Relaxed structures from a DFT study of the gas-phase ligand exchange TaCl5 + Al(CH3)3 → Ta(CH3)Cl4 + Al(CH3)2Cl

They can include metastable forms and fragments. Learned potentials proposed many of the starting structures.

A free molecule (1 C, 4 Cl, 3 H and 1 Ta atoms, singlet), relaxed in ωB97X-D3(BJ):
9
pbc="F F F"
Ta 0.458 0.064 -0.738
C -0.664 -0.046 1.069
H -1.639 -0.508 0.839
H -0.126 -0.734 1.745
H -0.811 0.922 1.562
Cl -0.726 0.447 -2.646
Cl 0.707 2.333 -0.366
Cl 0.095 -2.217 -0.901
Cl 2.707 -0.262 -0.564

An intermediate (1 Al, 3 C, 5 Cl, 9 H and 1 Ta atoms, singlet), relaxed in ωB97X-D3(BJ):
19
pbc="F F F"
Ta -1.285 0.02 1.913
Cl -1.829 -1.669 3.356
Cl 0.782 0.353 2.881
Cl -2.934 -0.562 0.409
Cl -2.443 1.623 3.062
Cl -0.775 1.994 0.413
Al 0.388 0.453 -0.746
C 0.011 -1.28 0.447
H -0.34 -1.971 1.239
H -0.378 -1.758 -0.467
H 1.105 -1.395 0.512
C 2.281 0.858 -0.563
H 2.531 1.79 -1.099
H 2.911 0.061 -0.996
H 2.583 0.991 0.488
C -0.516 0.163 -2.443
H -0.423 1.053 -3.088
H -0.076 -0.683 -3
H -1.591 -0.042 -2.317
